Relaxed structures from a DFT study of S on C's site at the C core of the basal 90° Shockley partial in SiC (P63mc)

They can include metastable forms and reference structures, such as a clean host or a free molecule. Learned potentials proposed many of the starting structures, and made any amorphous part.

The defect in the dipole's cell (C447SSi448, charge -2), relaxed in r2SCAN:
896
Lattice="19.5527 -20.1928 -1.5565 17.7566 20.1928 1.5522 0 0 12.3107" pbc="T T T"
Si 8.846 -2.353 -0.096
C 17.575 -17.965 -0.01
Si 19.368 -17.342 -0.002
C 19.456 -15.448 -0.006
Si 15.944 -14.795 -0.008
Si 21.246 -14.828 -0.006
C 15.976 -12.903 -0.01
C 21.29 -12.922 -0.009
Si 14.212 -12.275 -0.011
Si 19.519 -12.29 -0.01
Si 24.858 -12.314 -0.016
C 14.206 -10.399 -0.013
C 19.523 -10.395 -0.012
C 24.867 -10.4 -0.013
Si 12.431 -9.787 -0.014
Si 17.746 -9.766 -0.012
Si 23.086 -9.758 -0.012
Si 28.431 -9.763 -0.015
C 12.41 -7.911 -0.019
C 17.721 -7.872 -0.014
C 23.076 -7.846 -0.012
C 28.44 -7.834 -0.01
Si 8.879 -7.349 -0.028
Si 14.171 -7.281 -0.015
Si 19.491 -7.241 -0.013
Si 24.858 -7.2 -0.011
Si 30.231 -7.207 -0.017
C 8.877 -5.5 -0.049
C 14.13 -5.401 -0.015
C 19.439 -5.351 -0.014
C 24.831 -5.288 -0.007
C 30.258 -5.291 -0.021
Si 10.62 -4.863 -0.015
Si 5.402 -4.812 -0.008
Si 15.877 -4.743 -0.015
Si 21.206 -4.707 -0.015
Si 32.077 -4.69 -0.01
Si 26.62 -4.62 0.028
C 10.597 -3.006 -0.019
C 5.48 -2.928 0.003
C 15.774 -2.85 -0.015
C 21.095 -2.812 -0.018
C 32.158 -2.785 -0.014
Si 3.779 -2.235 0.026
Si 13.987 -2.245 -0.009
Si 19.277 -2.196 -0.015
Si 24.649 -2.116 0.008
Si 30.372 -2.108 -0.028
C 13.776 -0.353 -0.002
C 19.066 -0.311 -0.014
C 36.002 -0.305 -0.001
C 26.568 -2.688 0.087
C 4.029 -0.349 0.088
Si 5.932 0.22 0.145
Si 12.022 0.318 0.171
Si 27.17 0.536 0.367
Si 9.279 0.206 1.294
C 8.038 -3.078 1.437
Si 25.082 0.532 1.398
C 20.226 -17.981 1.54
Si 22.034 -17.365 1.544
C 22.12 -15.467 1.536
C 16.808 -15.431 1.53
Si 23.922 -14.855 1.53
Si 18.587 -14.811 1.53
C 13.331 -12.881 1.528
C 18.63 -12.912 1.529
C 23.96 -12.941 1.526
Si 16.863 -12.282 1.527
Si 22.185 -12.298 1.528
C 11.551 -10.409 1.526
C 16.862 -10.396 1.526
C 22.193 -10.395 1.527
C 27.539 -10.41 1.524
Si 9.774 -9.807 1.526
Si 15.087 -9.775 1.526
Si 20.411 -9.763 1.527
Si 25.76 -9.757 1.526
C 9.762 -7.942 1.516
C 15.062 -7.89 1.522
C 20.392 -7.862 1.526
C 25.761 -7.834 1.528
Si 11.524 -7.317 1.523
Si 16.825 -7.255 1.524
Si 22.168 -7.227 1.526
Si 27.547 -7.19 1.534
C 6.241 -5.472 1.53
C 11.5 -5.45 1.523
C 16.773 -5.368 1.523
C 22.122 -5.332 1.526
C 27.556 -5.271 1.545
Si 8.012 -4.898 1.491
Si 13.236 -4.777 1.521
Si 18.531 -4.725 1.523
Si 23.896 -4.677 1.529
Si 29.382 -4.658 1.532
C 13.155 -2.885 1.524
C 18.419 -2.833 1.522
C 23.783 -2.783 1.531
C 29.452 -2.761 1.533
Si 11.374 -2.291 1.517
Si 16.617 -2.214 1.526
Si 21.948 -2.175 1.525
Si 33.112 -2.173 1.53
C 16.399 -0.328 1.538
C 21.7 -0.292 1.521
C 33.355 -0.283 1.503
Si 19.903 0.329 1.528
Si 35.154 0.338 1.527
Si 29.925 0.396 1.525
C 8.953 2.11 1.464
C 14.382 2.185 1.534
C 19.727 2.223 1.531
C 24.912 2.385 1.546
Si 10.731 2.767 1.53
Si 16.157 2.827 1.533
Si 21.471 2.866 1.532
Si 31.858 2.893 1.544
C 5.25 4.692 1.545
C 10.689 4.667 1.53
C 16.072 4.718 1.534
C 21.4 4.751 1.54
C 31.924 4.781 1.544
Si 7.057 5.302 1.518
Si 12.469 5.321 1.534
Si 17.843 5.358 1.536
Si 23.151 5.403 1.548
Si 28.43 5.456 1.548
C 7.083 7.227 1.53
C 12.448 7.23 1.537
C 17.802 7.253 1.54
C 23.122 7.282 1.547
C 28.43 7.322 1.543
Si 10.656 7.853 1.535
Si 16.017 7.873 1.54
Si 21.345 7.887 1.543
Si 26.655 7.915 1.549
C 10.657 9.772 1.541
C 16.007 9.767 1.543
C 21.329 9.764 1.543
C 26.645 9.776 1.54
Si 14.228 10.404 1.543
Si 19.558 10.397 1.544
Si 24.868 10.382 1.542
C 24.863 12.249 1.541
C 14.249 12.309 1.547
C 19.568 12.286 1.547
Si 16.037 12.931 1.548
Si 21.344 12.899 1.547
C 2.876 -2.874 1.555
Si 6.358 -2.365 1.562
Si 27.66 -2.093 1.605
C 11.117 -0.406 1.586
C 1.329 -0.318 1.561
Si 3.138 0.301 1.581
Si 14.582 0.291 1.567
C 3.348 2.191 1.562
C 30.082 2.289 1.557
Si 5.178 2.785 1.557
Si 26.665 2.989 1.599
C 26.668 4.846 1.572
C 16.09 14.823 1.552
C 21.382 14.778 1.551
Si 17.886 15.45 1.555
C 17.996 17.344 1.563
Si 16.249 17.996 1.558
C 28.154 -0.24 1.735
C 6.709 -0.537 1.822
C 8.245 -0.539 2.602
Si 8.785 -2.362 2.946
C 8.876 -5.495 3.041
Si 24.689 -2.12 3.039
C 30.815 -0.251 3.015
C 24.416 -0.237 2.995
Si 22.563 0.36 3.039
Si 7.932 2.724 3.001
C 7.952 4.647 3.041
C 17.57 -17.964 3.069
Si 19.361 -17.342 3.073
C 19.453 -15.447 3.071
Si 15.953 -14.784 3.069
Si 21.243 -14.823 3.072
C 15.982 -12.897 3.068
C 21.289 -12.919 3.068
Si 14.214 -12.277 3.069
Si 19.518 -12.289 3.068
Si 24.858 -12.313 3.062
C 14.208 -10.402 3.065
C 19.522 -10.395 3.066
C 24.867 -10.4 3.065
Si 12.434 -9.793 3.063
Si 17.745 -9.766 3.065
Si 23.085 -9.758 3.066
Si 28.431 -9.762 3.065
C 12.416 -7.922 3.056
C 17.72 -7.873 3.063
C 23.076 -7.847 3.065
C 28.44 -7.833 3.073
Si 8.881 -7.347 3.057
Si 14.172 -7.279 3.058
Si 19.49 -7.242 3.063
Si 24.858 -7.201 3.067
Si 30.231 -7.207 3.074
C 14.131 -5.401 3.054
C 19.438 -5.353 3.062
C 24.833 -5.292 3.066
C 30.26 -5.291 3.084
Si 5.398 -4.822 3.08
Si 10.609 -4.828 3.05
Si 15.875 -4.743 3.06
Si 21.204 -4.708 3.064
Si 32.083 -4.698 3.076
Si 26.622 -4.623 3.073
C 5.475 -2.949 3.102
C 10.564 -2.936 3.051
C 15.773 -2.85 3.062
C 21.089 -2.817 3.062
C 32.177 -2.804 3.08
C 26.575 -2.691 3.076
Si 3.77 -2.248 3.098
Si 13.98 -2.241 3.068
Si 19.274 -2.198 3.062
Si 30.409 -2.112 3.07
C 3.95 -0.353 3.13
C 13.703 -0.359 3.116
C 19.056 -0.313 3.057
C 35.988 -0.303 3.08
Si 0.492 0.323 3.102
Si 17.258 0.315 3.065
Si 32.558 0.362 3.053
C 6.059 2.129 3.091
C 11.66 2.125 3.082
C 17.073 2.209 3.066
C 22.356 2.247 3.072
C 32.707 2.255 3.077
C 27.526 2.375 3.146
Si 13.451 2.787 3.079
Si 18.829 2.846 3.067
Si 24.073 2.929 3.096
Si 34.485 2.872 3.08
Si 29.277 2.996 3.092
C 13.38 4.686 3.072
C 18.746 4.734 3.073
C 24.034 4.801 3.097
C 29.303 4.85 3.083
Si 9.755 5.282 3.066
Si 15.16 5.339 3.075
Si 20.505 5.375 3.078
Si 25.787 5.443 3.105
Si 31.075 5.435 3.083
C 9.762 7.211 3.074
C 15.126 7.242 3.078
C 20.467 7.263 3.081
C 25.774 7.31 3.091
Si 7.979 7.861 3.072
Si 13.335 7.863 3.078
Si 18.687 7.88 3.079
Si 23.998 7.902 3.085
Si 29.316 7.919 3.082
C 13.332 9.769 3.082
C 18.672 9.766 3.082
C 23.984 9.768 3.082
Si 11.551 10.419 3.08
Si 16.898 10.401 3.082
Si 22.21 10.388 3.083
C 11.566 12.342 3.084
C 16.916 12.298 3.086
C 22.211 12.264 3.085
Si 18.696 12.919 3.087
Si 23.983 12.861 3.081
Si 13.363 12.951 3.084
C 13.407 14.85 3.087
C 18.747 14.806 3.093
Si 20.532 15.428 3.094
Si 15.217 15.467 3.09
C 15.321 17.363 3.093
Si 18.901 17.981 3.104
Si 5.744 0.236 3.187
Si 11.809 0.225 3.174
Si 27.877 0.562 3.441
Si 8.306 0.208 4.36
C 8.047 -3.015 4.533
Si 29.966 0.538 4.472
C 8.787 2.08 4.53
C 20.222 -17.977 4.613
Si 22.03 -17.357 4.621
C 22.118 -15.461 4.61
C 16.806 -15.434 4.609
Si 23.918 -14.851 4.605
Si 18.588 -14.81 4.611
C 13.328 -12.89 4.608
C 18.63 -12.912 4.608
C 23.959 -12.938 4.602
Si 16.864 -12.282 4.608
Si 22.183 -12.297 4.606
C 11.553 -10.411 4.603
C 16.862 -10.396 4.605
C 22.192 -10.395 4.605
C 27.539 -10.41 4.601
Si 9.776 -9.812 4.602
Si 15.088 -9.774 4.603
Si 20.412 -9.762 4.605
Si 25.76 -9.755 4.604
C 9.767 -7.951 4.592
C 15.062 -7.889 4.599
C 20.393 -7.861 4.603
C 25.76 -7.832 4.606
Si 11.527 -7.322 4.589
Si 16.825 -7.255 4.6
Si 22.171 -7.224 4.604
Si 27.542 -7.181 4.611
C 6.251 -5.468 4.61
C 11.507 -5.457 4.579
C 16.774 -5.369 4.598
C 22.128 -5.327 4.602
C 27.534 -5.247 4.623
Si 8.014 -4.872 4.573
Si 13.247 -4.794 4.595
Si 18.532 -4.725 4.6
Si 23.907 -4.671 4.602
Si 29.338 -4.607 4.609
C 2.875 -2.869 4.636
C 13.182 -2.912 4.598
C 18.422 -2.834 4.6
C 23.817 -2.768 4.593
C 29.337 -2.635 4.605
Si 11.409 -2.363 4.614
Si 6.362 -2.3 4.636
Si 16.623 -2.213 4.599
Si 21.96 -2.173 4.593
Si 33.121 -2.173 4.611
C 16.423 -0.327 4.6
C 21.704 -0.293 4.567
C 33.351 -0.283 4.609
Si 14.615 0.292 4.607
Si 19.908 0.328 4.584
Si 35.149 0.34 4.621
Si 25.12 0.387 4.595
C 3.359 2.189 4.647
C 14.403 2.186 4.603
C 19.725 2.222 4.603
C 24.957 2.285 4.627
C 30.14 2.389 4.62
Si 10.674 2.688 4.595
Si 5.195 2.781 4.646
Si 16.167 2.83 4.605
Si 21.467 2.866 4.608
Si 31.892 2.936 4.62
C 10.656 4.624 4.607
C 5.255 4.688 4.627
C 16.078 4.719 4.61
C 21.398 4.752 4.616
C 26.666 4.833 4.647
C 31.942 4.809 4.62
Si 7.061 5.294 4.599
Si 12.452 5.3 4.61
Si 17.846 5.36 4.613
Si 23.145 5.415 4.624
Si 28.431 5.446 4.631
C 7.084 7.223 4.61
C 12.44 7.219 4.614
C 17.804 7.255 4.617
C 23.119 7.29 4.624
C 28.431 7.315 4.623
Si 10.654 7.856 4.613
Si 16.017 7.874 4.616
Si 21.343 7.89 4.621
Si 26.656 7.913 4.627
C 10.658 9.774 4.618
C 16.007 9.768 4.62
C 21.327 9.765 4.622
C 26.646 9.773 4.618
Si 14.229 10.406 4.62
Si 19.557 10.397 4.622
Si 24.869 10.382 4.62
C 24.864 12.249 4.619
C 14.248 12.312 4.623
C 19.567 12.285 4.625
Si 16.037 12.932 4.625
Si 21.342 12.896 4.625
C 16.089 14.824 4.629
C 21.379 14.774 4.631
Si 17.885 15.452 4.632
C 17.993 17.347 4.64
Si 16.244 17.997 4.635
Si 27.384 -2.066 4.671
C 6.559 -0.406 4.741
C 1.342 -0.318 4.651
Si 3.16 0.299 4.681
Si 26.67 2.971 4.672
C 11.01 -0.535 4.812
C 26.894 -0.234 4.796
C 9.473 -0.554 5.555
Si 8.968 -2.386 5.996
C 17.574 -17.965 6.145
C 19.455 -15.448 6.15
Si 15.944 -14.796 6.147
C 15.977 -12.904 6.145
C 21.29 -12.921 6.147
Si 14.213 -12.276 6.144
Si 19.519 -12.289 6.146
Si 24.858 -12.314 6.141
C 14.208 -10.401 6.142
C 19.523 -10.395 6.144
C 24.867 -10.4 6.143
Si 12.433 -9.792 6.141
Si 17.746 -9.766 6.143
Si 23.085 -9.758 6.143
Si 28.431 -9.763 6.141
C 12.413 -7.918 6.134
C 17.721 -7.872 6.14
C 23.076 -7.846 6.143
C 28.44 -7.833 6.146
Si 8.882 -7.356 6.128
Si 14.173 -7.282 6.138
Si 19.492 -7.242 6.141
Si 24.858 -7.2 6.145
Si 30.231 -7.206 6.139
C 8.888 -5.509 6.105
C 14.134 -5.404 6.137
C 19.44 -5.352 6.139
C 24.831 -5.288 6.149
C 30.258 -5.291 6.135
Si 10.642 -4.888 6.133
Si 5.4 -4.813 6.147
Si 15.881 -4.746 6.138
Si 21.207 -4.707 6.139
Si 32.077 -4.69 6.145
C 10.654 -3.057 6.14
C 15.787 -2.856 6.14
C 21.099 -2.813 6.135
C 32.158 -2.785 6.142
Si 14.004 -2.248 6.135
Si 19.282 -2.197 6.135
Si 30.371 -2.108 6.127
C 13.812 -0.358 6.146
C 19.082 -0.312 6.131
C 24.236 -0.262 6.098
C 30.636 -0.217 6.08
Si 17.281 0.315 6.132
Si 22.494 0.35 6.12
Si 32.492 0.373 6.128
C 11.696 2.127 6.123
C 17.079 2.209 6.142
C 22.346 2.247 6.144
Si 7.948 2.719 6.115
Si 13.473 2.804 6.133
Si 18.834 2.845 6.145
Si 24.067 2.933 6.149
C 7.959 4.645 6.137
C 13.389 4.696 6.146
Si 9.758 5.288 6.142
Si 15.166 5.345 6.148
Si 19.366 -17.341 6.154
Si 21.245 -14.826 6.15
Si 26.62 -4.62 6.184
C 5.475 -2.931 6.158
C 26.568 -2.688 6.243
Si 3.775 -2.237 6.18
Si 24.649 -2.116 6.163
C 4.028 -0.347 6.243
C 35.996 -0.305 6.153
Si 12.007 0.234 6.163
Si 0.479 0.326 6.171
C 6.093 2.141 6.204
C 32.696 2.256 6.157
C 27.515 2.353 6.224
Si 29.271 2.947 6.175
Si 34.479 2.866 6.16
C 18.748 4.733 6.151
C 24.032 4.803 6.156
C 29.296 4.82 6.169
Si 20.507 5.374 6.155
Si 25.787 5.441 6.179
Si 31.068 5.422 6.161
C 9.763 7.214 6.15
C 15.129 7.245 6.154
C 20.468 7.263 6.159
C 25.773 7.309 6.167
Si 7.98 7.862 6.151
Si 13.337 7.864 6.151
Si 18.688 7.881 6.157
Si 23.998 7.901 6.163
Si 29.317 7.918 6.16
C 13.334 9.768 6.156
C 18.672 9.766 6.16
C 23.984 9.767 6.16
Si 11.554 10.415 6.158
Si 16.898 10.402 6.159
Si 22.211 10.389 6.16
C 11.571 12.331 6.163
C 16.915 12.298 6.163
C 22.214 12.266 6.163
Si 13.365 12.949 6.164
Si 18.696 12.919 6.165
Si 23.988 12.863 6.16
C 13.412 14.846 6.169
C 18.745 14.807 6.17
Si 20.53 15.43 6.172
Si 15.218 15.466 6.169
C 15.325 17.362 6.173
Si 18.9 17.981 6.184
Si 5.911 0.244 6.317
Si 27.17 0.536 6.522
Si 9.42 0.207 7.405
C 8.063 -3.032 7.54
Si 8.021 -4.878 7.623
Si 25.081 0.531 7.554
C 8.979 2.095 7.591
C 20.225 -17.981 7.695
Si 22.034 -17.366 7.7
C 22.12 -15.467 7.692
C 16.808 -15.431 7.685
Si 23.922 -14.855 7.688
Si 18.587 -14.811 7.686
C 13.331 -12.882 7.684
C 18.63 -12.912 7.685
C 23.96 -12.941 7.682
Si 16.864 -12.282 7.683
Si 22.184 -12.298 7.685
C 11.552 -10.409 7.682
C 16.863 -10.397 7.681
C 22.193 -10.395 7.683
C 27.54 -10.411 7.679
Si 9.775 -9.809 7.681
Si 15.088 -9.777 7.681
Si 20.411 -9.763 7.682
Si 25.76 -9.758 7.681
C 9.765 -7.945 7.673
C 15.064 -7.892 7.677
C 20.392 -7.862 7.681
C 25.761 -7.834 7.683
Si 11.531 -7.33 7.678
Si 16.827 -7.257 7.679
Si 22.168 -7.228 7.681
Si 27.547 -7.19 7.689
C 6.25 -5.461 7.681
C 11.514 -5.47 7.676
C 16.778 -5.371 7.677
C 22.122 -5.332 7.681
C 27.556 -5.271 7.7
Si 13.248 -4.788 7.674
Si 18.535 -4.727 7.678
Si 23.896 -4.677 7.685
Si 29.382 -4.658 7.688
C 2.869 -2.876 7.705
C 13.184 -2.896 7.679
C 18.432 -2.835 7.676
C 23.783 -2.783 7.686
C 29.452 -2.761 7.689
Si 6.362 -2.356 7.699
Si 11.415 -2.313 7.661
Si 16.637 -2.215 7.674
Si 21.948 -2.175 7.68
Si 33.111 -2.173 7.686
C 11.211 -0.422 7.688
C 1.315 -0.318 7.709
C 16.456 -0.328 7.671
C 21.701 -0.293 7.677
C 33.353 -0.283 7.659
Si 3.117 0.305 7.728
Si 14.671 0.299 7.663
Si 19.905 0.329 7.682
Si 35.152 0.338 7.683
Si 29.925 0.396 7.68
C 3.343 2.195 7.714
C 14.406 2.192 7.676
C 19.727 2.223 7.686
C 30.082 2.289 7.713
C 24.911 2.385 7.702
Si 5.173 2.799 7.712
Si 10.761 2.774 7.651
Si 16.172 2.835 7.68
Si 21.471 2.865 7.687
Si 31.858 2.893 7.699
C 5.247 4.7 7.7
C 10.695 4.671 7.677
C 16.079 4.724 7.688
C 21.401 4.751 7.695
C 26.668 4.846 7.727
C 31.924 4.78 7.7
Si 7.057 5.301 7.677
Si 12.475 5.327 7.683
Si 17.848 5.361 7.69
Si 23.152 5.403 7.703
Si 28.43 5.455 7.703
C 7.084 7.226 7.687
C 12.449 7.234 7.691
C 17.805 7.255 7.695
C 23.122 7.282 7.702
C 28.431 7.322 7.698
Si 10.656 7.855 7.691
Si 16.019 7.876 7.693
Si 21.346 7.887 7.698
Si 26.655 7.913 7.704
C 10.658 9.773 7.697
C 16.008 9.769 7.697
C 21.329 9.764 7.699
C 26.645 9.774 7.697
Si 14.228 10.404 7.698
Si 19.558 10.397 7.699
Si 24.869 10.381 7.698
C 24.865 12.247 7.697
C 14.248 12.309 7.702
C 19.569 12.286 7.703
Si 16.036 12.931 7.703
Si 21.344 12.898 7.702
C 16.089 14.822 7.708
C 21.381 14.777 7.707
Si 17.883 15.45 7.71
C 17.99 17.343 7.717
Si 16.245 17.996 7.712
Si 27.66 -2.093 7.76
Si 26.664 2.989 7.755
C 6.741 -0.524 7.934
C 28.154 -0.24 7.89
C 8.291 -0.531 8.685
Si 8.79 -2.359 9.087
Si 12.123 0.319 9.063
C 17.571 -17.965 9.225
Si 19.363 -17.343 9.229
C 19.453 -15.448 9.227
Si 15.953 -14.785 9.224
Si 21.244 -14.825 9.229
C 15.983 -12.897 9.224
C 21.289 -12.921 9.224
Si 14.214 -12.277 9.224
Si 19.518 -12.29 9.224
Si 24.86 -12.317 9.218
C 14.209 -10.402 9.221
C 19.523 -10.395 9.222
C 24.868 -10.402 9.221
Si 12.434 -9.793 9.221
Si 17.745 -9.767 9.221
Si 23.086 -9.759 9.222
Si 28.431 -9.763 9.22
C 12.417 -7.922 9.217
C 17.72 -7.873 9.219
C 23.076 -7.847 9.221
C 28.44 -7.834 9.228
Si 8.878 -7.343 9.207
Si 14.176 -7.285 9.215
Si 19.491 -7.243 9.219
Si 24.858 -7.202 9.222
Si 30.231 -7.207 9.23
C 8.87 -5.486 9.185
C 14.14 -5.406 9.21
C 19.439 -5.353 9.219
C 24.833 -5.292 9.221
C 30.26 -5.292 9.239
Si 10.608 -4.853 9.186
Si 5.399 -4.819 9.229
Si 15.886 -4.747 9.215
Si 21.205 -4.709 9.22
Si 32.083 -4.698 9.231
Si 26.622 -4.623 9.229
C 10.565 -2.963 9.173
C 5.474 -2.948 9.236
C 15.795 -2.855 9.215
C 21.091 -2.817 9.218
C 32.177 -2.804 9.236
C 26.575 -2.691 9.232
Si 3.765 -2.247 9.241
Si 14.018 -2.244 9.205
Si 19.277 -2.199 9.219
Si 24.688 -2.12 9.195
Si 30.409 -2.112 9.226
C 13.86 -0.353 9.201
C 19.06 -0.314 9.216
C 30.815 -0.251 9.171
C 35.987 -0.303 9.236
C 24.413 -0.238 9.152
Si 17.268 0.315 9.222
Si 22.559 0.359 9.197
Si 32.558 0.362 9.209
C 6.059 2.132 9.23
C 11.717 2.158 9.194
C 17.074 2.21 9.222
C 22.354 2.247 9.229
C 32.708 2.255 9.233
Si 7.944 2.696 9.152
Si 13.491 2.827 9.219
Si 18.83 2.846 9.223
Si 34.485 2.871 9.237
Si 29.277 2.996 9.247
C 7.96 4.629 9.193
C 13.396 4.708 9.224
C 18.748 4.734 9.229
C 29.303 4.85 9.238
Si 9.759 5.274 9.217
Si 15.173 5.352 9.229
Si 20.506 5.375 9.233
Si 31.075 5.435 9.238
C 9.764 7.205 9.229
C 15.131 7.25 9.233
C 20.468 7.264 9.236
C 25.774 7.31 9.247
Si 7.98 7.859 9.228
Si 13.338 7.865 9.233
Si 18.688 7.881 9.234
Si 23.998 7.902 9.241
Si 29.316 7.918 9.238
C 13.333 9.77 9.237
C 18.673 9.767 9.237
C 23.984 9.768 9.237
Si 11.552 10.419 9.236
Si 16.898 10.402 9.237
Si 22.211 10.39 9.238
C 11.566 12.342 9.24
C 16.915 12.298 9.241
C 22.214 12.268 9.24
Si 18.696 12.919 9.242
Si 23.987 12.866 9.235
Si 13.363 12.951 9.24
C 13.407 14.85 9.242
C 18.745 14.805 9.247
Si 20.529 15.427 9.247
Si 15.216 15.467 9.246
C 15.32 17.363 9.249
C 3.927 -0.353 9.256
Si 5.714 0.245 9.287
Si 0.49 0.323 9.257
C 27.526 2.376 9.301
Si 24.072 2.928 9.252
C 24.034 4.801 9.253
Si 25.787 5.442 9.261
Si 18.895 17.981 9.256
Si 27.877 0.562 9.596
Si 8.243 0.177 10.582
Si 29.966 0.538 10.628
C 9.764 -7.943 10.745
Si 11.525 -7.316 10.748
C 11.502 -5.441 10.738
Si 8.009 -4.858 10.723
Si 13.259 -4.805 10.748
C 8.035 -3.005 10.671
C 13.197 -2.913 10.742
C 23.816 -2.768 10.75
Si 11.411 -2.519 10.736
S 11.02 -0.391 10.705
C 21.7 -0.293 10.727
Si 19.901 0.328 10.747
C 8.797 2.053 10.692
Si 10.684 2.669 10.735
C 20.225 -17.979 10.769
Si 22.035 -17.362 10.776
C 22.12 -15.466 10.766
C 16.806 -15.434 10.764
Si 23.921 -14.857 10.76
Si 18.588 -14.811 10.767
C 13.328 -12.889 10.763
C 18.629 -12.912 10.763
C 23.96 -12.942 10.757
Si 16.864 -12.282 10.763
Si 22.184 -12.299 10.761
C 11.552 -10.409 10.759
C 16.862 -10.396 10.761
C 22.193 -10.396 10.76
C 27.54 -10.413 10.756
Si 9.775 -9.807 10.757
Si 15.088 -9.774 10.759
Si 20.412 -9.763 10.76
Si 25.761 -9.757 10.759
C 15.062 -7.889 10.757
C 20.393 -7.861 10.759
C 25.76 -7.833 10.761
Si 16.826 -7.256 10.758
Si 22.171 -7.224 10.76
Si 27.543 -7.181 10.767
C 6.249 -5.464 10.762
C 16.775 -5.369 10.757
C 22.128 -5.327 10.759
C 27.534 -5.248 10.778
Si 18.533 -4.725 10.758
Si 23.906 -4.67 10.758
Si 29.338 -4.607 10.764
C 2.88 -2.868 10.787
C 18.423 -2.833 10.758
C 29.337 -2.635 10.761
Si 6.344 -2.291 10.77
Si 16.625 -2.212 10.76
Si 21.959 -2.173 10.751
Si 33.122 -2.173 10.767
Si 27.383 -2.066 10.826
C 6.461 -0.403 10.81
C 1.344 -0.319 10.803
C 16.425 -0.326 10.765
C 33.353 -0.283 10.765
Si 3.167 0.294 10.831
Si 14.628 0.305 10.766
Si 35.152 0.339 10.779
Si 25.12 0.387 10.751
C 3.363 2.184 10.799
C 14.402 2.196 10.762
C 19.721 2.222 10.762
C 24.957 2.286 10.783
C 30.14 2.389 10.776
Si 5.201 2.77 10.799
Si 16.171 2.833 10.763
Si 21.464 2.866 10.765
Si 31.893 2.936 10.775
Si 26.67 2.971 10.828
C 10.665 4.61 10.756
C 5.258 4.681 10.781
C 16.081 4.723 10.766
C 21.397 4.752 10.772
C 26.666 4.833 10.803
C 31.942 4.809 10.776
Si 7.065 5.284 10.752
Si 12.457 5.302 10.763
Si 17.848 5.361 10.769
Si 23.145 5.415 10.78
Si 28.431 5.446 10.787
C 7.086 7.216 10.763
C 12.441 7.219 10.769
C 17.805 7.256 10.773
C 23.118 7.29 10.779
C 28.43 7.316 10.779
Si 10.655 7.853 10.768
Si 16.02 7.877 10.772
Si 21.343 7.89 10.776
Si 26.656 7.913 10.783
C 10.658 9.772 10.773
C 16.008 9.77 10.776
C 21.328 9.766 10.777
C 26.645 9.774 10.774
Si 14.229 10.407 10.775
Si 19.557 10.397 10.777
Si 24.869 10.383 10.775
C 14.248 12.312 10.779
C 19.567 12.285 10.78
C 24.863 12.251 10.773
Si 16.037 12.932 10.78
Si 21.342 12.897 10.78
C 16.089 14.824 10.784
C 21.379 14.775 10.784
Si 17.885 15.452 10.787
C 17.993 17.347 10.795
Si 16.244 17.997 10.79
C 26.893 -0.234 10.951
C 8.849 -0.578 12.081
C 30.637 -0.217 12.235
C 24.236 -0.262 12.253
Si 0.489 0.323 12.329
Si 17.257 0.314 12.307
Si 22.494 0.351 12.276
Si 32.493 0.373 12.284
C 11.692 2.156 12.302
C 17.07 2.208 12.305
C 22.346 2.247 12.3
C 32.696 2.256 12.313
Si 7.949 2.706 12.276
Si 13.476 2.819 12.296
Si 18.828 2.843 12.304
Si 24.067 2.933 12.305
Si 29.271 2.947 12.33
Si 34.479 2.866 12.316
C 7.961 4.638 12.291
C 13.39 4.702 12.303
C 18.746 4.732 12.308
C 24.032 4.803 12.311
C 29.296 4.821 12.324
Si 9.76 5.276 12.296
Si 15.167 5.347 12.304
Si 20.506 5.373 12.311
Si 25.787 5.441 12.335
Si 31.068 5.423 12.316
C 9.764 7.207 12.304
C 15.13 7.246 12.309
C 20.467 7.262 12.314
C 25.773 7.309 12.323
Si 7.981 7.857 12.304
Si 13.337 7.862 12.308
Si 18.687 7.88 12.313
Si 23.997 7.902 12.318
Si 29.316 7.919 12.316
C 13.334 9.767 12.312
C 18.672 9.766 12.316
C 23.984 9.768 12.315
Si 11.553 10.414 12.313
Si 16.898 10.402 12.316
Si 22.211 10.39 12.316
C 11.572 12.331 12.318
C 16.916 12.298 12.319
C 22.214 12.268 12.318
Si 13.365 12.949 12.32
Si 18.696 12.92 12.32
Si 23.987 12.866 12.314
C 13.413 14.846 12.324
C 18.747 14.808 12.325
Si 20.533 15.431 12.327
Si 15.219 15.466 12.325
C 15.327 17.362 12.33
Si 18.904 17.981 12.338
C 6.099 2.126 12.356
C 27.516 2.353 12.379
